Relaxed structures from a DFT study of these cases:
- C on Si's site with added H near the interface of SiO2 on the polar faces of 4H-SiC
- C on Si's site near the interface of SiO2 on the polar faces of 4H-SiC

They can include metastable forms and reference structures, such as a clean host or a free molecule. Learned potentials proposed many of the starting structures, and made any amorphous part.

A periodic cell (C92H9O63Si119, charge +3), relaxed in r2SCAN:
283
Lattice="11.0972 0 0 -0.4268 11.089 0 -0.8096 0.6209 25.9901" pbc="T T T"
C 4.059 4.643 0.508
C 3.164 7.633 0.619
C 7.956 1.048 0.743
C 4.929 1.642 0.655
C 0.969 5.31 0.73
C 6.155 6.873 0.702
C 8.275 9.036 0.709
C 10.848 0.122 0.766
C 1.884 2.392 0.765
C 10.009 3.059 0.788
C 7.03 3.9 0.784
C 9.182 6.076 0.817
C 0.181 8.299 0.807
C 5.3 9.825 0.79
C 2.315 10.569 0.76
Si 3.624 2.908 1.231
Si 2.752 5.863 1.162
Si 6.593 2.185 1.347
Si 5.736 5.141 1.29
Si 7.851 7.33 1.349
Si 4.872 8.094 1.325
Si 1.894 8.828 1.337
Si 7.03 10.33 1.267
Si 1.457 0.671 1.375
Si 0.602 3.588 1.379
Si 8.735 4.327 1.388
Si -0.227 6.595 1.433
Si 9.981 9.509 1.375
Si 4.03 11.052 1.361
Si 9.631 1.374 1.494
C 2.751 5.857 3.133
C 6.594 2.165 3.245
C 3.62 2.911 3.171
C 5.729 5.126 3.204
C 7.875 7.332 3.244
C 4.877 8.084 3.223
C 1.905 8.817 3.239
C 7.033 10.323 3.201
C 1.468 0.68 3.267
C 9.601 1.401 3.338
C 0.618 3.623 3.268
C 8.735 4.371 3.271
C -0.222 6.585 3.297
C 10 9.534 3.267
C 4.034 11.048 3.25
Si 5.309 3.402 3.838
Si 2.341 4.14 3.814
Si 4.448 6.355 3.819
Si 1.496 7.084 3.847
Si 6.591 8.584 3.832
Si 6.171 0.443 3.856
Si 3.185 1.192 3.851
Si 0.211 1.909 3.914
Si 8.299 2.648 3.887
Si 10.444 4.858 3.889
Si 7.438 5.608 3.853
Si 9.581 7.817 3.886
Si 3.607 9.319 3.86
Si 0.618 10.039 3.875
Si 8.726 10.764 3.894
C 2.345 4.142 5.743
C 4.457 6.361 5.743
C 6.173 0.436 5.767
C 3.188 1.189 5.77
C 0.205 1.913 5.801
C 8.3 2.653 5.783
C 5.315 3.402 5.756
C 10.444 4.866 5.783
C 7.444 5.615 5.764
C 1.493 7.088 5.761
C 9.585 7.823 5.787
C 6.592 8.582 5.752
C 3.61 9.319 5.773
C 0.622 10.044 5.788
C 8.727 10.773 5.791
Si 1.485 0.685 6.394
Si 9.584 1.416 6.376
Si 6.588 2.161 6.37
Si 3.615 2.912 6.38
Si 0.643 3.645 6.373
Si 8.731 4.382 6.375
Si 5.732 5.131 6.362
Si 2.765 5.86 6.376
Si -0.217 6.593 6.372
Si 7.866 7.345 6.365
Si 4.888 8.084 6.368
Si 1.909 8.813 6.383
Si 10.01 9.548 6.396
Si 7.019 10.297 6.387
Si 4.04 11.044 6.382
C 1.485 0.69 8.303
C 9.586 1.418 8.267
C 6.585 2.157 8.273
C 3.62 2.908 8.3
C 0.65 3.646 8.269
C 8.735 4.386 8.279
C 5.732 5.138 8.273
C 2.766 5.861 8.297
C -0.215 6.6 8.274
C 7.864 7.357 8.274
C 4.894 8.087 8.299
C 1.91 8.816 8.296
C 10.009 9.555 8.31
C 7.022 10.307 8.31
C 4.041 11.042 8.306
Si 10.046 3.134 8.85
Si 6.998 3.885 8.848
Si 7.883 0.957 8.893
Si 4.888 1.678 8.934
Si 1.917 2.421 8.919
Si 4.04 4.628 8.922
Si 1.06 5.362 8.903
Si 9.161 6.14 8.853
Si 6.172 6.853 8.901
Si 3.189 7.584 8.91
Si 0.203 8.319 8.899
Si 8.295 9.068 8.909
Si 5.316 9.813 8.91
Si 2.335 10.543 8.909
Si -0.657 11.291 8.898
C 10.059 3.125 10.728
C 6.991 3.88 10.718
C 9.152 6.156 10.74
C 7.889 0.972 10.826
C 1.918 2.426 10.844
C 1.064 5.355 10.827
C 0.198 8.314 10.812
C 2.336 10.542 10.817
C -0.659 11.298 10.81
C 4.888 1.673 10.889
C 4.048 4.627 10.854
C 6.173 6.856 10.853
C 3.196 7.588 10.85
C 8.284 9.081 10.874
C 5.329 9.82 10.877
Si 8.736 4.374 11.132
Si 1.484 0.697 11.406
Si 9.606 1.456 11.438
Si 5.774 5.104 11.424
Si -0.235 6.567 11.383
Si 4.899 8.089 11.413
Si 1.901 8.825 11.419
Si 10.028 9.573 11.376
Si 7.032 10.356 11.367
Si 6.606 2.201 11.453
Si 3.605 2.918 11.512
Si 0.616 3.634 11.457
Si 2.77 5.85 11.458
Si 7.871 7.334 11.461
Si 4.019 11.03 11.473
C 8.757 4.323 12.864
O 7.081 10.62 13.193
C 1.491 0.682 13.274
C 5.832 5.09 13.322
C -0.226 6.507 13.3
C 1.87 8.812 13.312
C 9.984 9.573 13.271
C 6.63 2.203 13.417
C 0.574 3.618 13.421
C 2.778 5.846 13.381
C 4.871 8.028 13.448
C 4.058 10.977 13.411
C 9.598 1.447 13.456
C 3.59 2.923 13.498
C 8.001 7.196 13.494
Si 9.716 7.802 13.757
Si 8.381 2.865 13.926
Si 10.219 4.762 13.882
Si 7.666 5.357 13.894
Si 1.455 7.071 13.911
Si 0.614 10.079 13.893
Si 8.721 10.812 13.895
Si 6.153 0.508 13.968
Si 3.171 1.154 13.985
Si 0.249 1.879 14.018
Si 5.345 3.423 14.016
Si 4.51 6.213 13.981
Si 2.237 4.18 14.08
C 6.052 8.195 14.081
Si 3.495 9.275 14.096
C 7.221 8.066 14.611
C 8.759 4.352 15.207
H 1.246 7.176 15.357
O 9.684 7.965 15.503
O 8.456 10.409 15.467
O 5.753 11.348 15.546
O 2.966 0.937 15.6
O 5.511 3.627 15.643
O 4.735 6.146 15.596
O 0.588 10.198 15.552
O 0.464 1.667 15.667
O 1.961 4.479 15.682
O 3.314 8.921 15.683
H -0.596 8.196 15.985
Si 8.272 8.879 15.959
Si 1.525 0.532 16.257
H 8.742 4.365 16.294
Si 5.16 4.908 16.585
Si 6.244 0.612 17.148
Si 2.355 5.103 17.144
O 2.362 6.729 17.106
Si 3.043 8.204 17.161
O 7.468 1.643 17.292
H -0.589 1.89 17.287
O 3.844 4.561 17.438
O 8.43 8.707 17.505
O 4.889 1.312 17.697
O 6.252 5.318 17.686
O 4.511 8.081 17.799
O 6.07 10.232 17.809
O 1.23 11.499 17.841
O 10.004 1.431 17.968
O 2.066 9.104 18.071
Si 8.588 2.062 18.397
O 1.465 4.524 18.351
O 8.702 3.687 18.467
O 8.901 6.383 18.658
Si 5.521 8.968 18.694
Si 8.281 7.856 18.912
Si 1.464 10.326 18.976
Si 4.571 2.13 19.09
O 6.689 7.947 19.143
O 3.023 2.567 19.22
O 5.555 3.375 19.262
Si 5.895 4.952 19.284
Si 8.712 4.97 19.471
O 0.025 10.02 19.603
Si 1.899 3.636 19.672
O 8.109 1.373 19.771
H 4.82 5.778 19.82
O 4.774 9.514 19.981
O 7.249 5.119 20.149
O 9.041 8.591 20.093
O 0.564 2.892 20.203
O 2.472 10.662 20.203
O 4.975 1.108 20.256
O 9.85 4.778 20.578
Si 4.029 10.743 20.707
Si 10.057 9.654 20.77
O 2.448 4.591 20.88
Si 8.636 1.112 21.284
Si -0.49 3.52 21.288
O 9.196 10.913 21.29
O 9.519 2.412 21.692
O 1.05 6.644 21.735
O -0.266 8.95 21.991
O 7.324 0.909 22.215
Si 1.656 5.202 22.178
O 4.509 10.651 22.238
O 0.418 4.16 22.483
Si 0.197 7.598 22.733
Si 5.607 11.511 23.095
O 9.967 6.769 23.19
O 2.526 5.486 23.509
O 5.2 1.561 23.835
O 1.15 7.929 24.004
O 8.824 4.466 24.105
O 4.133 3.707 24.236
O 9.753 2.039 24.313
O 5.076 6.001 24.312
O 3.937 8.197 24.266
O 6.683 8.248 24.282
O 2.383 10.131 24.332
O 8.704 10.384 24.334
O 6.151 10.649 24.33
O -0.007 11.244 24.332
O 2.609 1.604 24.375
Si 9.586 5.879 24.478
Si 3.682 5.179 24.609
Si 4.068 2.212 24.759
Si 5.319 7.523 24.819
Si 2.438 8.572 24.75
Si 7.318 9.671 24.843
Si 1.493 11.332 24.903
Si 9.627 11.635 24.887
Si 8.789 3.128 25.048
O 7.437 2.146 25.335
O -0.092 5.676 25.29
O 8.555 6.779 25.36
H 0.993 3.024 25.659
H 6.252 4.508 25.678
H -0.649 8.872 25.701
H 4.455 10.459 25.687

A periodic cell (C92H9O63Si119, charge +3), relaxed in r2SCAN:
283
Lattice="11.0972 0 0 -0.4268 11.089 0 -0.8096 0.6209 25.9901" pbc="T T T"
C 4.051 4.634 0.498
C 4.922 1.633 0.65
C 3.157 7.623 0.608
C 7.949 1.039 0.735
C 0.963 5.3 0.722
C 6.148 6.863 0.693
C 8.267 9.028 0.697
C 10.841 0.114 0.756
C 1.877 2.382 0.756
C 10.003 3.05 0.777
C 7.023 3.89 0.774
C 9.175 6.067 0.807
C 0.174 8.29 0.797
C 5.293 9.816 0.778
C 2.308 10.56 0.75
Si 3.616 2.899 1.228
Si 2.745 5.854 1.158
Si 6.586 2.176 1.343
Si 5.729 5.131 1.285
Si 7.844 7.321 1.342
Si 4.865 8.085 1.319
Si 1.886 8.818 1.33
Si 7.023 10.321 1.264
Si 1.451 0.661 1.37
Si 0.596 3.579 1.374
Si 8.728 4.318 1.381
Si -0.234 6.586 1.426
Si 9.974 9.5 1.368
Si 4.023 11.042 1.356
Si 9.623 1.365 1.488
C 2.743 5.848 3.123
C 6.587 2.156 3.237
C 3.612 2.902 3.162
C 5.721 5.116 3.194
C 7.868 7.323 3.233
C 4.869 8.075 3.213
C 1.898 8.808 3.229
C 7.026 10.314 3.192
C 4.027 11.039 3.241
C 1.461 0.671 3.257
C 9.594 1.392 3.329
C 0.611 3.614 3.259
C 8.728 4.361 3.261
C -0.23 6.576 3.287
C 9.992 9.525 3.257
Si 3.177 1.183 3.846
Si 5.302 3.393 3.833
Si 2.333 4.131 3.809
Si 7.431 5.599 3.847
Si 4.441 6.346 3.814
Si 1.489 7.076 3.841
Si 6.583 8.574 3.826
Si 6.163 0.433 3.852
Si 0.204 1.9 3.909
Si 8.292 2.639 3.882
Si 10.437 4.848 3.883
Si 9.573 7.808 3.88
Si 3.599 9.31 3.855
Si 0.611 10.029 3.87
Si 8.719 10.755 3.889
C 5.307 3.392 5.747
C 2.338 4.133 5.734
C 4.449 6.353 5.733
C 6.584 8.573 5.743
C 6.165 0.426 5.759
C 3.179 1.18 5.762
C 0.197 1.904 5.793
C 8.292 2.643 5.774
C 10.437 4.857 5.774
C 7.437 5.606 5.754
C 1.485 7.08 5.752
C 9.577 7.814 5.777
C 3.602 9.31 5.764
C 0.614 10.035 5.779
C 8.719 10.763 5.782
Si 1.477 0.676 6.39
Si 9.576 1.407 6.372
Si 6.58 2.151 6.365
Si 3.607 2.902 6.374
Si 0.635 3.636 6.369
Si 8.723 4.373 6.37
Si 5.725 5.123 6.355
Si 2.757 5.852 6.37
Si -0.225 6.585 6.367
Si 7.859 7.337 6.36
Si 4.88 8.075 6.363
Si 1.9 8.805 6.379
Si 10.002 9.539 6.392
Si 7.011 10.287 6.383
Si 4.032 11.034 6.378
C 1.477 0.681 8.297
C 9.578 1.408 8.259
C 6.577 2.148 8.265
C 3.611 2.898 8.291
C 0.642 3.637 8.261
C 8.727 4.377 8.269
C 5.725 5.13 8.261
C 2.757 5.853 8.287
C -0.222 6.591 8.264
C 7.856 7.349 8.263
C 4.885 8.079 8.288
C 1.901 8.808 8.288
C 10.001 9.546 8.302
C 7.013 10.298 8.302
C 4.032 11.033 8.299
Si 10.038 3.124 8.844
Si 6.99 3.877 8.839
Si 9.153 6.132 8.847
Si 7.875 0.948 8.887
Si 4.879 1.668 8.927
Si 1.908 2.412 8.915
Si 4.032 4.62 8.912
Si 1.05 5.353 8.898
Si 6.164 6.845 8.896
Si 3.18 7.576 8.904
Si 0.194 8.31 8.896
Si 8.287 9.059 8.906
Si 5.307 9.804 8.907
Si 2.326 10.535 8.908
Si -0.665 11.281 8.896
C 10.05 3.114 10.721
C 6.982 3.872 10.708
C 9.144 6.148 10.728
C 7.88 0.962 10.818
C 1.909 2.417 10.84
C 4.041 4.62 10.838
C 1.053 5.345 10.819
C 6.164 6.849 10.836
C 3.186 7.58 10.837
C 0.189 8.304 10.803
C 2.325 10.535 10.818
C -0.667 11.288 10.806
C 4.88 1.665 10.88
C 8.277 9.073 10.864
C 5.319 9.811 10.871
Si 8.729 4.368 11.122
Si 1.471 0.69 11.411
Si 9.597 1.445 11.432
Si 6.598 2.194 11.442
Si 5.765 5.101 11.411
Si 2.76 5.842 11.445
Si -0.247 6.561 11.387
Si 4.888 8.077 11.412
Si 1.888 8.812 11.416
Si 10.02 9.559 11.382
Si 7.024 10.345 11.361
Si 3.599 2.913 11.499
Si 0.607 3.625 11.451
Si 7.864 7.326 11.461
Si 4.01 11.022 11.47
C 8.75 4.314 12.853
O 7.072 10.618 13.182
C 1.478 0.676 13.29
C 5.823 5.084 13.31
C -0.237 6.498 13.289
C 1.86 8.798 13.305
C 9.981 9.558 13.261
C 6.621 2.197 13.408
C 0.563 3.606 13.425
C 2.77 5.835 13.359
C 7.986 7.191 13.445
C 4.852 8.018 13.428
C 4.05 10.974 13.416
C 9.582 1.435 13.452
C 3.587 2.921 13.484
Si 9.711 7.784 13.844
Si 8.371 2.862 13.91
Si 10.212 4.77 13.871
Si 7.658 5.365 13.87
Si 1.441 7.054 13.909
Si 0.6 10.054 13.898
Si 8.725 10.787 13.894
Si 6.159 0.495 13.95
Si 3.165 1.159 13.977
Si 0.222 1.87 14.014
Si 5.341 3.422 14.001
Si 4.498 6.213 13.959
C 6.056 8.182 14.047
Si 2.235 4.176 14.055
Si 3.49 9.256 14.075
C 7.217 8.066 14.577
C 8.748 4.353 15.191
H 1.276 7.135 15.352
O 9.701 7.936 15.476
O 0.637 10.209 15.549
O 8.472 10.389 15.46
O 5.782 11.348 15.538
O 2.951 1.015 15.61
O 5.517 3.631 15.635
O 4.714 6.142 15.584
O 0.38 1.638 15.714
O 1.976 4.471 15.665
O 3.312 8.939 15.675
Si 8.408 8.808 15.91
Si 1.532 0.527 16.237
H 8.73 4.392 16.276
Si 5.155 4.913 16.568
Si 6.279 0.614 17.12
H -0.572 1.796 17.066
Si 2.363 5.12 17.109
O 2.369 6.739 17.124
Si 3.038 8.22 17.138
O 7.609 1.57 17.245
O 3.844 4.562 17.439
O 8.35 8.74 17.484
O 4.988 1.441 17.641
O 6.235 5.314 17.694
O 1.609 0.438 17.84
O 4.512 8.097 17.773
O 6.024 10.291 17.883
O 10.149 1.735 18.002
O 2.087 9.137 18.07
O 1.459 4.513 18.305
Si 8.509 2.148 18.427
O 8.618 3.738 18.515
H -0.276 2.061 18.669
O 8.872 6.419 18.674
Si 5.493 8.975 18.701
Si 8.254 7.906 18.875
Si 1.455 10.336 18.962
Si 4.588 2.155 19.064
O 3.019 2.548 19.191
O 6.667 7.971 19.171
O 5.537 3.412 19.337
Si 5.851 4.999 19.291
Si 8.655 5.049 19.511
Si 1.906 3.638 19.614
O 0.007 10.072 19.601
O 8.196 1.342 19.754
H 4.767 5.828 19.8
O 4.707 9.471 19.992
O 0.497 2.894 20.07
O 9.023 8.626 20.067
O 4.994 1.075 20.175
O 7.196 5.181 20.182
O 2.443 10.703 20.198
O 9.818 4.79 20.582
Si 4.008 10.742 20.684
O 2.432 4.554 20.847
Si 10.058 9.642 20.766
Si 8.648 1.09 21.312
Si -0.508 3.528 21.256
O 9.213 10.906 21.322
O 9.525 2.407 21.665
O 1.041 6.608 21.712
O -0.255 8.916 21.962
O 7.307 0.919 22.186
Si 1.666 5.18 22.157
O 4.487 10.685 22.215
O 0.443 4.106 22.428
Si 0.201 7.569 22.72
Si 5.593 11.513 23.087
O 9.969 6.743 23.175
O 2.528 5.458 23.484
O 5.205 1.564 23.837
O 1.16 7.902 23.98
O 8.829 4.449 24.087
O 4.126 3.696 24.227
O 9.738 2.023 24.291
O 5.066 5.993 24.298
O 3.934 8.192 24.254
O 6.677 8.237 24.273
O 2.366 10.116 24.317
O 8.698 10.374 24.321
O 6.15 10.635 24.296
O -0.013 11.24 24.319
O 2.611 1.588 24.362
Si 9.58 5.865 24.473
Si 3.679 5.167 24.606
Si 2.434 8.56 24.743
Si 4.062 2.204 24.761
Si 5.314 7.514 24.812
Si 7.313 9.659 24.834
Si 1.486 11.321 24.897
Si 9.621 11.624 24.882
Si 8.784 3.115 25.041
O 7.433 2.133 25.325
O -0.096 5.67 25.278
O 8.544 6.762 25.346
H 0.987 3.014 25.65
H 6.245 4.498 25.669
H -0.657 8.864 25.691
H 4.449 10.45 25.676

A periodic cell (C92H9O63Si119, charge +3), relaxed in r2SCAN:
283
Lattice="11.0972 0 0 -0.4268 11.089 0 -0.8096 0.6209 25.9901" pbc="T T T"
C 4.062 4.641 0.509
C 3.166 7.63 0.617
C 7.961 1.045 0.741
C 4.933 1.641 0.653
C 0.973 5.308 0.73
C 6.158 6.87 0.701
C 8.279 9.032 0.708
C 10.852 0.119 0.763
C 1.888 2.389 0.764
C 10.015 3.056 0.785
C 7.034 3.897 0.782
C 9.185 6.073 0.817
C 0.184 8.296 0.807
C 5.304 9.822 0.788
C 2.319 10.567 0.759
Si 3.627 2.906 1.234
Si 2.755 5.86 1.166
Si 6.598 2.182 1.349
Si 5.74 5.138 1.293
Si 4.876 8.091 1.327
Si 1.897 8.825 1.339
Si 7.035 10.327 1.27
Si 1.461 0.668 1.377
Si 0.607 3.585 1.38
Si 8.739 4.324 1.389
Si -0.224 6.592 1.435
Si 7.855 7.327 1.352
Si 9.986 9.506 1.377
Si 4.034 11.049 1.362
Si 9.635 1.371 1.494
C 2.755 5.853 3.132
C 6.598 2.16 3.244
C 3.624 2.907 3.17
C 5.733 5.121 3.203
C 7.878 7.327 3.243
C 4.88 8.08 3.221
C 1.909 8.813 3.238
C 7.037 10.319 3.2
C 4.038 11.044 3.249
C 1.472 0.676 3.265
C 9.605 1.396 3.336
C 0.622 3.618 3.267
C 8.739 4.365 3.27
C -0.219 6.58 3.296
C 10.004 9.529 3.266
Si 5.314 3.397 3.84
Si 2.345 4.135 3.816
Si 4.452 6.35 3.821
Si 1.5 7.08 3.849
Si 6.595 8.579 3.834
Si 6.175 0.438 3.858
Si 3.189 1.187 3.853
Si 0.215 1.904 3.915
Si 8.303 2.643 3.888
Si 10.449 4.853 3.89
Si 7.442 5.603 3.855
Si 9.585 7.813 3.888
Si 3.61 9.314 3.862
Si 0.622 10.034 3.877
Si 8.73 10.759 3.896
C 2.35 4.136 5.742
C 4.461 6.355 5.742
C 6.177 0.429 5.766
C 3.191 1.183 5.77
C 0.209 1.907 5.8
C 8.305 2.646 5.783
C 5.32 3.395 5.755
C 10.448 4.86 5.782
C 7.449 5.609 5.763
C 1.497 7.082 5.76
C 9.589 7.817 5.786
C 6.596 8.576 5.752
C 3.614 9.313 5.772
C 0.625 10.038 5.787
C 8.731 10.766 5.791
Si 1.489 0.679 6.397
Si 9.589 1.409 6.379
Si 6.592 2.154 6.372
Si 3.62 2.905 6.381
Si 0.647 3.638 6.375
Si 8.735 4.375 6.377
Si 5.737 5.125 6.363
Si 2.769 5.854 6.377
Si -0.213 6.587 6.374
Si 7.871 7.339 6.368
Si 4.892 8.078 6.37
Si 1.912 8.807 6.385
Si 10.014 9.541 6.399
Si 7.023 10.29 6.39
Si 4.044 11.037 6.384
C 1.489 0.681 8.304
C 9.591 1.409 8.268
C 6.59 2.148 8.273
C 3.624 2.899 8.298
C 0.655 3.639 8.268
C 8.74 4.377 8.278
C 5.738 5.13 8.269
C 2.77 5.854 8.294
C -0.21 6.593 8.272
C 7.87 7.35 8.273
C 4.897 8.079 8.297
C 1.913 8.809 8.295
C 10.014 9.547 8.31
C 7.026 10.299 8.311
C 4.045 11.034 8.306
Si 7.003 3.877 8.848
Si 7.888 0.948 8.896
Si 4.893 1.67 8.934
Si 1.921 2.413 8.921
Si 10.051 3.124 8.851
Si 4.045 4.621 8.919
Si 1.063 5.354 8.904
Si 9.166 6.132 8.855
Si 6.176 6.845 8.903
Si 3.192 7.577 8.91
Si 0.206 8.311 8.904
Si 8.3 9.06 8.915
Si 5.321 9.804 8.912
Si 2.339 10.535 8.913
Si -0.652 11.281 8.905
C 10.065 3.112 10.728
C 6.996 3.87 10.718
C 9.158 6.145 10.736
C 7.894 0.961 10.83
C 1.923 2.417 10.844
C 4.054 4.62 10.846
C 1.066 5.346 10.824
C 6.177 6.847 10.845
C 3.197 7.58 10.845
C 0.2 8.305 10.813
C 2.34 10.533 10.821
C -0.654 11.285 10.816
C 4.894 1.665 10.889
C 8.29 9.072 10.877
C 5.333 9.81 10.877
Si 8.743 4.365 11.13
Si 1.488 0.688 11.412
Si 9.613 1.444 11.443
Si 5.778 5.098 11.419
Si -0.233 6.56 11.395
Si 4.9 8.076 11.411
Si 1.9 8.814 11.423
Si 10.033 9.558 11.397
Si 7.036 10.343 11.368
Si 6.611 2.192 11.453
Si 3.61 2.913 11.505
Si 0.622 3.627 11.456
Si 2.772 5.841 11.451
Si 7.879 7.322 11.467
Si 4.024 11.022 11.473
C 8.765 4.308 12.86
O 7.079 10.619 13.204
C 1.499 0.673 13.282
C 5.837 5.08 13.32
C -0.219 6.494 13.3
C 1.869 8.8 13.315
C 9.993 9.555 13.283
C 6.635 2.192 13.429
C 0.58 3.61 13.421
C 2.783 5.834 13.365
C 8.007 7.181 13.447
C 4.858 8.017 13.432
C 4.067 10.971 13.417
C 9.603 1.434 13.465
C 3.597 2.921 13.489
Si 8.392 2.858 13.926
Si 10.228 4.762 13.879
Si 7.675 5.356 13.878
Si 1.458 7.054 13.917
Si 9.731 7.775 13.853
Si 0.615 10.065 13.914
Si 8.739 10.791 13.907
Si 6.166 0.492 13.961
Si 3.178 1.156 13.979
Si 0.255 1.873 14.016
Si 5.348 3.418 14.008
Si 4.509 6.208 13.961
C 6.06 8.176 14.046
Si 2.244 4.179 14.07
Si 3.497 9.261 14.074
C 7.226 8.047 14.564
C 8.764 4.35 15.2
H 1.295 7.139 15.361
O 9.705 7.916 15.501
O 8.448 10.372 15.47
O 2.995 0.995 15.608
O 5.505 3.612 15.648
O 4.728 6.144 15.584
O 0.647 10.231 15.561
O 5.748 11.342 15.573
O 0.468 1.682 15.676
O 1.985 4.493 15.678
O 3.325 8.951 15.679
Si 8.404 8.783 15.878
Si 1.554 0.559 16.249
H 8.75 4.377 16.286
Si 5.156 4.911 16.566
Si 6.237 0.74 17.109
Si 2.367 5.126 17.134
O 2.408 6.753 17.137
Si 3.037 8.242 17.138
H 10.466 1.8 17.172
O 7.471 1.719 17.286
O 3.852 4.569 17.445
O 8.237 8.768 17.473
O 6.25 5.336 17.67
H 7.15 10.022 17.721
O 1.686 0.447 17.842
O 4.881 1.263 17.768
O 4.546 8.162 17.752
O 9.996 1.437 17.935
O 6.211 10.306 17.913
O 2.127 9.145 18.109
O 1.469 4.559 18.344
Si 8.617 2.108 18.398
O 8.728 3.723 18.48
O 8.886 6.421 18.643
Si 5.481 8.926 18.778
Si 8.273 7.885 18.887
Si 1.472 10.365 18.972
Si 4.551 2.16 19.131
O 3.011 2.599 19.228
O 5.57 3.38 19.236
O 6.68 7.974 19.224
Si 5.894 4.963 19.26
Si 8.714 5.012 19.473
O 0.035 10.058 19.598
Si 1.883 3.676 19.667
O 8.123 1.386 19.751
H 4.812 5.776 19.804
O 9.032 8.67 20.027
O 4.729 9.6 19.966
O 7.241 5.145 20.133
O 0.541 2.938 20.191
O 2.445 10.719 20.234
O 4.947 1.169 20.325
O 9.842 4.835 20.59
Si 10.065 9.69 20.756
Si 3.986 10.806 20.755
O 2.444 4.614 20.882
Si 8.638 1.14 21.28
Si -0.502 3.564 21.29
O 9.209 10.95 21.286
O 9.497 2.458 21.675
O 1.047 6.662 21.734
O -0.292 8.948 21.971
O 7.32 0.92 22.197
Si 1.656 5.224 22.185
O 4.513 10.654 22.259
O 0.414 4.183 22.485
Si 0.186 7.609 22.733
Si 5.619 11.526 23.108
O 9.962 6.774 23.19
O 2.527 5.506 23.512
O 5.209 1.579 23.833
O 1.141 7.95 23.997
O 8.834 4.461 24.099
O 4.114 3.709 24.226
O 9.753 2.031 24.302
O 5.079 5.999 24.311
O 3.935 8.189 24.262
O 6.677 8.255 24.276
O 2.392 10.131 24.331
O 8.712 10.377 24.33
O 6.168 10.661 24.33
O 0 11.241 24.328
O 2.616 1.597 24.369
Si 9.587 5.879 24.48
Si 3.682 5.183 24.615
Si 4.068 2.217 24.761
Si 5.32 7.522 24.821
Si 2.438 8.572 24.752
Si 7.326 9.668 24.847
Si 1.498 11.329 24.905
Si 9.633 11.63 24.886
Si 8.796 3.124 25.047
O 7.443 2.143 25.331
O -0.089 5.685 25.286
O 8.547 6.772 25.357
H 0.998 3.021 25.658
H 6.257 4.505 25.677
H -0.646 8.869 25.701
H 4.459 10.455 25.685
